Relaxed structures: P21/m MoTe2(001) on Fm-3m HfN(100)

6 cells of MoTe2(001) on 13 of HfN(100), with [1-10] along [01-3]; the film is strained by +4.0% and −4.2% in the plane and +0.6% along its normal. The learned potential PET-MAD placed the film on the substrate, for up to three pairs of terminations. DFT then relaxed up to 6 Å on each side of the interface, with the rest of the substrate held and the rest of the film rigid, and the same atoms of each slab alone.

The interface (78 Hf, 24 Mo, 78 N and 48 Te atoms), relaxed in r2SCAN+rVV10:
228
Lattice="3.192 6.3839 0 -15.9599 9.5759 0 0 0 38.4" pbc="T T F"
N -3.185 3.192 6.56
N 0.007 3.192 6.56
N -9.569 6.384 6.56
N -6.377 6.384 6.56
N -3.185 6.384 6.56
N 0.007 6.384 6.56
N -15.953 9.576 6.56
N -12.761 9.576 6.56
N -9.569 9.576 6.56
N -6.377 9.576 6.56
N -3.185 9.576 6.56
N -12.761 12.768 6.56
N -9.569 12.768 6.56
Hf -1.591 1.596 6.761
Hf -7.975 4.788 6.761
Hf -4.783 4.788 6.761
Hf -1.591 4.788 6.761
Hf 1.601 4.788 6.761
Hf -11.167 7.98 6.761
Hf -7.975 7.98 6.761
Hf -4.783 7.98 6.761
Hf -1.591 7.98 6.761
Hf -14.359 11.172 6.761
Hf -11.167 11.172 6.761
Hf -7.975 11.172 6.761
Hf -11.167 14.364 6.761
N -1.592 1.595 8.899
Hf -3.19 3.191 8.92
Hf 0.002 3.191 8.92
N -7.976 4.787 8.899
N -4.784 4.787 8.899
N -1.592 4.787 8.899
N 1.6 4.787 8.899
Hf -9.574 6.383 8.92
Hf -6.382 6.383 8.92
Hf -3.19 6.383 8.92
Hf 0.002 6.383 8.92
N -11.168 7.979 8.899
N -7.976 7.979 8.899
N -4.784 7.979 8.899
N -1.592 7.979 8.899
Hf -15.958 9.575 8.92
Hf -12.766 9.575 8.92
Hf -9.574 9.575 8.92
Hf -6.382 9.575 8.92
Hf -3.19 9.575 8.92
N -14.36 11.171 8.899
N -11.168 11.171 8.899
N -7.976 11.171 8.899
Hf -12.766 12.767 8.92
Hf -9.574 12.767 8.92
N -11.168 14.363 8.899
N 0 0 11.172
Hf -1.596 1.596 11.172
N -3.192 3.192 11.172
N 0 3.192 11.172
Hf -7.98 4.788 11.172
Hf -4.788 4.788 11.172
Hf -1.596 4.788 11.172
Hf 1.596 4.788 11.172
N -9.576 6.384 11.172
N -6.384 6.384 11.172
N -3.192 6.384 11.172
N 0 6.384 11.172
Hf -11.172 7.98 11.172
Hf -7.98 7.98 11.172
Hf -4.788 7.98 11.172
Hf -1.596 7.98 11.172
N -12.768 9.576 11.172
N -9.576 9.576 11.172
N -6.384 9.576 11.172
N -3.192 9.576 11.172
Hf -14.364 11.172 11.172
Hf -11.172 11.172 11.172
Hf -7.98 11.172 11.172
N -12.768 12.768 11.172
N -9.576 12.768 11.172
Hf -11.172 14.364 11.172
N -1.596 1.595 13.374
N -4.79 4.785 13.377
N -1.599 4.787 13.371
N 1.592 4.787 13.373
N -11.17 7.983 13.37
N -7.98 7.978 13.374
N -4.788 7.976 13.373
N -1.6 7.975 13.377
N -14.361 11.176 13.371
N -11.173 11.176 13.374
N -7.977 11.175 13.374
N -4.791 11.17 13.377
N -11.168 14.368 13.374
Hf -3.196 3.186 13.463
Hf -0.002 3.19 13.461
Hf -9.575 6.381 13.478
Hf -6.386 6.377 13.471
Hf -3.194 6.377 13.471
Hf 0.001 6.384 13.475
Hf 3.19 6.383 13.473
Hf -12.768 9.582 13.469
Hf -9.572 9.584 13.47
Hf -6.384 9.577 13.479
Hf -3.193 9.575 13.477
Hf -12.765 12.776 13.47
Hf -9.574 12.769 13.476
Hf -1.604 1.601 15.649
Hf -1.601 4.768 15.646
Hf 1.601 4.787 15.648
Hf -11.162 8 15.648
Hf -14.366 11.183 15.646
N 0 3.193 15.727
Hf -7.969 4.782 15.658
Hf -4.788 4.769 15.657
N -3.195 6.372 15.741
Hf -7.977 7.98 15.658
Hf -4.798 7.96 15.654
Hf -1.597 7.978 15.656
N -12.766 9.588 15.741
Hf -11.17 11.188 15.651
Hf -7.984 11.176 15.651
Hf -11.175 14.372 15.651
N -0.003 0.009 15.8
N -3.197 3.184 15.789
N -9.57 6.387 15.78
N -6.384 6.372 15.794
N -0.003 6.377 15.792
N -9.573 9.586 15.786
N -6.386 9.572 15.78
N -3.197 9.561 15.778
N -12.766 12.774 15.784
N -9.571 12.783 15.775
N -1.602 1.608 17.89
Hf 0.001 3.187 17.907
N -1.583 4.749 17.853
N -7.961 4.778 17.888
N -4.784 4.762 17.909
N 1.599 4.782 17.893
Hf -9.563 6.386 17.924
Hf -3.181 6.361 17.905
Hf 0.012 6.382 17.946
N -4.814 7.94 17.877
N -11.147 8.028 17.853
N -7.98 7.977 17.904
N -1.601 7.973 17.889
Hf -12.791 9.6 17.902
Hf -6.397 9.572 17.925
N -14.369 11.201 17.863
N -11.175 11.196 17.909
N -7.996 11.178 17.882
Hf -9.557 12.798 17.935
N -11.173 14.378 17.894
Hf -3.212 3.165 18.029
Hf -6.369 6.35 17.995
Hf 3.164 6.389 17.963
Hf -3.21 9.545 17.955
Hf -9.588 9.609 17.971
Hf -12.741 12.795 17.984
Te -2.219 5.976 20.636
Te -13.698 9.926 20.719
Te -6.365 11.131 20.746
Te 0.142 3.192 20.81
Te -11.712 7.244 20.765
Te -4.055 8.764 20.884
Te -3.62 2.741 21.134
Te 1.583 6.391 21.088
Te -5.934 5.52 21.195
Te -10.066 10.421 21.231
Te -12.259 13.12 21.166
Te -7.995 7.975 21.343
Mo -0.589 5.123 22.549
Mo -14.141 11.648 22.645
Mo -1.236 2.123 22.739
Mo -3.613 5.117 22.704
Mo -10.045 6.531 22.736
Mo -2.413 7.618 22.683
Mo -12.126 9.033 22.689
Mo -12.099 15.472 22.697
Mo -5.66 7.801 22.831
Mo -4.789 10.541 22.759
Mo -9.889 12.716 22.809
Mo -7.776 10.255 22.875
Te 1.782 4.498 24.066
Te -5.541 3.619 24.167
Te -0.159 7.246 24.197
Te -11.948 11.375 24.246
Te -7.646 6.32 24.333
Te -9.816 8.807 24.299
Te -1.926 4.032 24.563
Te 0.313 1.291 24.726
Te -3.972 6.808 24.728
Te -10.506 14.547 24.69
Te -8.297 12.005 24.83
Te -6.112 9.479 24.852
Te -7.208 4.331 27.775
Te 0.24 5.395 27.775
Te -9.336 6.991 27.775
Te -1.888 8.055 27.775
Te -11.464 9.651 27.775
Te -13.592 12.311 27.775
Te -1.34 2.199 28.376
Te -3.468 4.859 28.376
Te -5.596 7.519 28.376
Te -15.172 9.115 28.376
Te -7.724 10.179 28.376
Te -9.852 12.839 28.376
Mo 0.752 3.617 29.728
Mo -1.376 6.277 29.728
Mo -10.952 7.873 29.728
Mo -3.504 8.937 29.728
Mo -13.08 10.533 29.728
Mo -5.632 11.597 29.728
Mo -3.688 2.55 29.918
Mo -5.816 5.21 29.918
Mo 1.632 6.274 29.918
Mo -7.944 7.87 29.918
Mo -10.072 10.53 29.918
Mo -12.2 13.19 29.918
Te 0.525 1.301 31.292
Te -1.603 3.961 31.292
Te -3.731 6.621 31.292
Te -13.307 8.217 31.292
Te -5.859 9.281 31.292
Te -7.987 11.941 31.292
Te -5.314 3.432 31.873
Te 2.134 4.495 31.873
Te -7.441 6.091 31.873
Te 0.006 7.155 31.873
Te -9.569 8.751 31.873
Te -11.698 11.411 31.873

The strained slab of P21/m MoTe2(001) alone (24 Mo and 48 Te atoms), relaxed in r2SCAN+rVV10:
72
Lattice="3.192 6.3839 0 -15.9599 9.5759 0 0 0 25.6" pbc="T T F"
Te 0.005 3.125 7.228
Te -2.124 5.785 7.226
Te -11.698 7.382 7.227
Te -4.25 8.446 7.227
Te -13.827 10.041 7.226
Te -6.378 11.106 7.226
Te -3.8 2.589 7.79
Te -5.929 5.249 7.786
Te 1.518 6.312 7.786
Te -8.055 7.91 7.79
Te -10.185 10.569 7.786
Te -12.312 13.228 7.79
Mo -0.523 4.875 9.19
Mo -10.095 6.471 9.19
Mo -2.648 7.534 9.19
Mo -12.226 9.132 9.189
Mo -4.778 10.196 9.189
Mo -14.352 11.79 9.191
Mo -1.44 2.235 9.341
Mo -3.575 4.902 9.339
Mo -5.695 7.556 9.341
Mo -7.83 10.223 9.339
Mo -9.951 12.876 9.34
Mo -12.086 15.542 9.339
Te -5.614 3.467 10.723
Te 1.834 4.531 10.723
Te -7.739 6.126 10.723
Te -0.292 7.19 10.724
Te -9.869 8.788 10.722
Te -11.996 11.447 10.723
Te 0.151 1.327 11.307
Te -1.98 3.985 11.302
Te -4.104 6.647 11.307
Te -13.683 8.241 11.302
Te -6.235 9.305 11.301
Te -8.359 11.967 11.306
Te 0.192 5.37 14.226
Te -9.384 6.966 14.226
Te -1.936 8.03 14.226
Te -11.512 9.626 14.226
Te -4.064 10.69 14.226
Te -13.64 12.286 14.226
Te -1.389 2.174 14.827
Te -3.517 4.834 14.827
Te -5.644 7.494 14.827
Te -7.772 10.154 14.827
Te -9.9 12.814 14.827
Te -12.029 15.474 14.827
Mo 0.703 3.592 16.179
Mo -1.425 6.252 16.179
Mo -11 7.848 16.179
Mo -3.553 8.912 16.179
Mo -13.129 10.508 16.179
Mo -5.681 11.572 16.179
Mo -3.737 2.526 16.369
Mo -5.865 5.186 16.369
Mo 1.583 6.25 16.369
Mo -7.993 7.846 16.369
Mo -10.121 10.506 16.369
Mo -12.249 13.166 16.369
Te 0.476 1.277 17.743
Te -1.652 3.937 17.743
Te -3.78 6.597 17.743
Te -13.356 8.193 17.743
Te -5.908 9.257 17.743
Te -8.036 11.917 17.743
Te -5.362 3.407 18.324
Te 2.086 4.471 18.324
Te -7.49 6.067 18.324
Te -0.042 7.131 18.324
Te -9.618 8.727 18.324
Te -11.746 11.387 18.324

The interface (78 Hf, 24 Mo, 78 N and 48 Te atoms), relaxed in r2SCAN+rVV10:
228
Lattice="3.192 6.3839 0 -15.9599 9.5759 0 0 0 38.4" pbc="T T F"
N -3.185 3.192 6.568
N 0.007 3.192 6.568
N -9.569 6.384 6.568
N -6.377 6.384 6.568
N -3.185 6.384 6.568
N 0.007 6.384 6.568
N -15.953 9.576 6.568
N -12.761 9.576 6.568
N -9.569 9.576 6.568
N -6.377 9.576 6.568
N -3.185 9.576 6.568
N -12.761 12.768 6.568
N -9.569 12.768 6.568
Hf -1.591 1.596 6.769
Hf -7.975 4.788 6.769
Hf -4.783 4.788 6.769
Hf -1.591 4.788 6.769
Hf 1.601 4.788 6.769
Hf -11.167 7.98 6.769
Hf -7.975 7.98 6.769
Hf -4.783 7.98 6.769
Hf -1.591 7.98 6.769
Hf -14.359 11.172 6.769
Hf -11.167 11.172 6.769
Hf -7.975 11.172 6.769
Hf -11.167 14.364 6.769
N -1.592 1.595 8.907
Hf -3.19 3.191 8.929
Hf 0.002 3.191 8.929
N -7.976 4.787 8.907
N -4.784 4.787 8.907
N -1.592 4.787 8.907
N 1.6 4.787 8.907
Hf -9.574 6.383 8.929
Hf -6.382 6.383 8.929
Hf -3.19 6.383 8.929
Hf 0.002 6.383 8.929
N -11.168 7.979 8.907
N -7.976 7.979 8.907
N -4.784 7.979 8.907
N -1.592 7.979 8.907
Hf -15.958 9.575 8.929
Hf -12.766 9.575 8.929
Hf -9.574 9.575 8.929
Hf -6.382 9.575 8.929
Hf -3.19 9.575 8.929
N -14.36 11.171 8.907
N -11.168 11.171 8.907
N -7.976 11.171 8.907
Hf -12.766 12.767 8.929
Hf -9.574 12.767 8.929
N -11.168 14.363 8.907
N 0 0 11.18
Hf -1.596 1.596 11.18
N -3.192 3.192 11.18
N 0 3.192 11.18
Hf -7.98 4.788 11.18
Hf -4.788 4.788 11.18
Hf -1.596 4.788 11.18
Hf 1.596 4.788 11.18
N -9.576 6.384 11.18
N -6.384 6.384 11.18
N -3.192 6.384 11.18
N 0 6.384 11.18
Hf -11.172 7.98 11.18
Hf -7.98 7.98 11.18
Hf -4.788 7.98 11.18
Hf -1.596 7.98 11.18
N -12.768 9.576 11.18
N -9.576 9.576 11.18
N -6.384 9.576 11.18
N -3.192 9.576 11.18
Hf -14.364 11.172 11.18
Hf -11.172 11.172 11.18
Hf -7.98 11.172 11.18
N -12.768 12.768 11.18
N -9.576 12.768 11.18
Hf -11.172 14.364 11.18
N -1.594 1.598 13.386
N -7.981 4.79 13.381
N -4.785 4.793 13.384
N -1.596 4.792 13.38
N 1.595 4.79 13.382
N -11.177 7.977 13.381
N -7.977 7.981 13.38
N -4.786 7.981 13.378
N -1.594 7.984 13.385
N -14.367 11.169 13.382
N -11.172 11.168 13.382
N -7.983 11.169 13.38
N -11.175 14.361 13.379
Hf -0.002 0.003 13.486
Hf -3.19 3.194 13.484
Hf -0.001 3.191 13.487
Hf -9.575 6.385 13.48
Hf -6.385 6.385 13.483
Hf -3.191 6.391 13.478
Hf 0.001 6.391 13.479
Hf -12.771 9.575 13.484
Hf -9.58 9.568 13.477
Hf -6.383 9.577 13.468
Hf -3.189 9.582 13.472
Hf -12.773 12.76 13.478
Hf -9.577 12.762 13.476
Hf -1.607 1.602 15.666
Hf -7.974 4.784 15.656
Hf -4.785 4.792 15.662
Hf -1.587 4.807 15.66
Hf 1.591 4.787 15.665
Hf -11.171 7.973 15.658
Hf -7.986 7.983 15.654
Hf -4.784 8 15.65
Hf -1.597 7.999 15.665
N -6.385 9.576 15.736
Hf -14.362 11.167 15.66
Hf -11.175 11.157 15.659
Hf -7.98 11.162 15.654
N -9.58 12.757 15.749
Hf -11.184 14.345 15.656
N -3.188 3.207 15.786
N 0 3.196 15.787
N -9.574 6.377 15.805
N -6.382 6.392 15.796
N -3.188 6.397 15.751
N -0.001 6.396 15.803
N 3.184 6.38 15.79
N -12.776 9.561 15.785
N -9.58 9.57 15.788
N -3.188 9.586 15.794
N -12.773 12.756 15.796
N -1.618 1.605 17.899
Hf 0.011 3.193 17.935
N -4.782 4.798 17.899
N -1.571 4.829 17.882
N 1.594 4.788 17.911
Hf -6.395 6.389 17.942
Hf -3.205 6.409 17.912
Hf 3.177 6.379 17.931
N -11.171 7.968 17.899
N -7.984 7.985 17.905
N -4.801 8.021 17.86
N -1.601 8.007 17.92
Hf -12.789 9.545 17.945
Hf -6.387 9.582 17.915
N -11.171 11.148 17.918
N -7.976 11.142 17.875
N -14.351 11.164 17.894
N -4.783 11.165 17.903
Hf -9.556 12.747 17.908
N -11.2 14.317 17.866
Hf -3.176 3.224 17.96
Hf -9.55 6.38 17.965
Hf -0.017 6.417 17.998
Hf -9.604 9.551 17.982
Hf -3.174 9.606 18.015
Hf -12.758 12.734 17.978
Te -4.195 6.821 20.654
Te -8.624 12.444 20.713
Te -0.024 1.665 20.758
Te -13.829 8.715 20.795
Te -6.537 9.569 20.832
Te -2.324 4.035 20.884
Te -5.927 3.67 21.144
Te -7.998 6.376 21.165
Te -0.478 7.278 21.245
Te -10.091 9.256 21.176
Te -12.271 11.919 21.264
Te 1.606 4.815 21.355
Mo -5.822 7.643 22.588
Mo -8.207 10.735 22.648
Mo -3.965 5.18 22.692
Mo -10.313 6.971 22.726
Mo -2.862 7.76 22.741
Mo -10.188 13.283 22.7
Mo -1.614 2.257 22.766
Mo -0.721 4.977 22.845
Mo -15.515 9.459 22.753
Mo -12.404 9.577 22.833
Mo -5.056 10.503 22.77
Mo -14.573 12.108 22.888
Te -8.176 8.314 24.078
Te -4.043 2.802 24.177
Te -6.205 5.501 24.23
Te 1.268 6.464 24.339
Te -10.376 10.976 24.273
Te -12.513 13.547 24.307
Te -2.413 5.995 24.726
Te -4.522 8.681 24.683
Te -6.65 11.507 24.691
Te -11.888 7.778 24.757
Te -14.048 10.342 24.83
Te -0.292 3.292 24.872
Te -5.524 3.772 27.844
Te 1.924 4.836 27.844
Te -7.652 6.431 27.844
Te -0.204 7.495 27.844
Te -9.78 9.091 27.844
Te -11.908 11.752 27.844
Te 0.306 1.639 28.444
Te -1.822 4.299 28.444
Te -3.95 6.959 28.444
Te -13.526 8.555 28.444
Te -6.078 9.619 28.444
Te -8.206 12.279 28.444
Mo -3.906 2.885 29.8
Mo -6.034 5.545 29.8
Mo 1.414 6.609 29.8
Mo -8.162 8.205 29.8
Mo -10.29 10.865 29.8
Mo -12.418 13.525 29.8
Mo 0.53 3.953 29.982
Mo -9.046 5.549 29.982
Mo -1.598 6.613 29.982
Mo -11.174 8.209 29.982
Mo -3.726 9.273 29.982
Mo -13.302 10.869 29.982
Te -1.556 2.536 31.366
Te -3.684 5.196 31.366
Te -5.812 7.856 31.366
Te -15.387 9.452 31.366
Te -7.94 10.516 31.366
Te -10.068 13.176 31.366
Te -7.425 4.669 31.935
Te 0.023 5.733 31.935
Te -9.553 7.329 31.935
Te -2.105 8.393 31.935
Te -11.681 9.989 31.935
Te -13.809 12.649 31.935

The strained slab of P21/m MoTe2(001) alone (24 Mo and 48 Te atoms), relaxed in r2SCAN+rVV10:
72
Lattice="3.192 6.3839 0 -15.9599 9.5759 0 0 0 25.6" pbc="T T F"
Te -0.211 1.55 7.132
Te -2.337 4.211 7.132
Te -4.463 6.872 7.132
Te -14.041 8.467 7.132
Te -6.59 9.532 7.133
Te -8.72 12.191 7.132
Te -5.989 3.678 7.697
Te 1.457 4.741 7.697
Te -8.118 6.34 7.699
Te -0.67 7.4 7.696
Te -10.245 9.001 7.699
Te -12.376 11.659 7.698
Mo -1.819 2.459 9.091
Mo -3.945 5.12 9.091
Mo -6.07 7.78 9.092
Mo -8.198 10.44 9.092
Mo -10.329 13.099 9.091
Mo -12.458 15.758 9.09
Mo -0.896 5.097 9.257
Mo -10.471 6.694 9.257
Mo -3.022 7.757 9.257
Mo -12.601 9.354 9.256
Mo -5.149 10.418 9.258
Mo -14.73 12.012 9.256
Te -4.162 2.81 10.63
Te -6.288 5.47 10.63
Te 1.158 6.533 10.629
Te -8.416 8.128 10.628
Te -10.545 10.787 10.627
Te -12.674 13.447 10.627
Te -0.387 3.334 11.215
Te -2.513 5.995 11.216
Te -12.089 7.592 11.215
Te -4.638 8.656 11.216
Te -14.218 10.251 11.215
Te -6.766 11.317 11.215
Te -5.677 3.681 14.223
Te 1.771 4.745 14.223
Te -7.805 6.341 14.223
Te -0.357 7.405 14.223
Te -9.932 9.001 14.223
Te -12.06 11.661 14.223
Te 0.153 1.549 14.823
Te -1.975 4.209 14.823
Te -4.103 6.869 14.823
Te -13.679 8.465 14.823
Te -6.231 9.529 14.823
Te -8.359 12.189 14.823
Mo -4.059 2.795 16.179
Mo -6.187 5.455 16.179
Mo 1.261 6.519 16.179
Mo -8.315 8.115 16.179
Mo -10.443 10.775 16.179
Mo -12.571 13.435 16.179
Mo 0.377 3.863 16.361
Mo -1.751 6.523 16.361
Mo -11.327 8.119 16.361
Mo -3.879 9.183 16.361
Mo -13.455 10.779 16.361
Mo -6.007 11.843 16.361
Te -1.709 2.446 17.745
Te -3.837 5.106 17.745
Te -5.965 7.766 17.745
Te -15.54 9.362 17.745
Te -8.092 10.426 17.745
Te -10.22 13.086 17.745
Te -7.578 4.578 18.314
Te -0.13 5.642 18.314
Te -9.706 7.238 18.314
Te -2.258 8.302 18.314
Te -11.834 9.898 18.314
Te -13.962 12.558 18.314
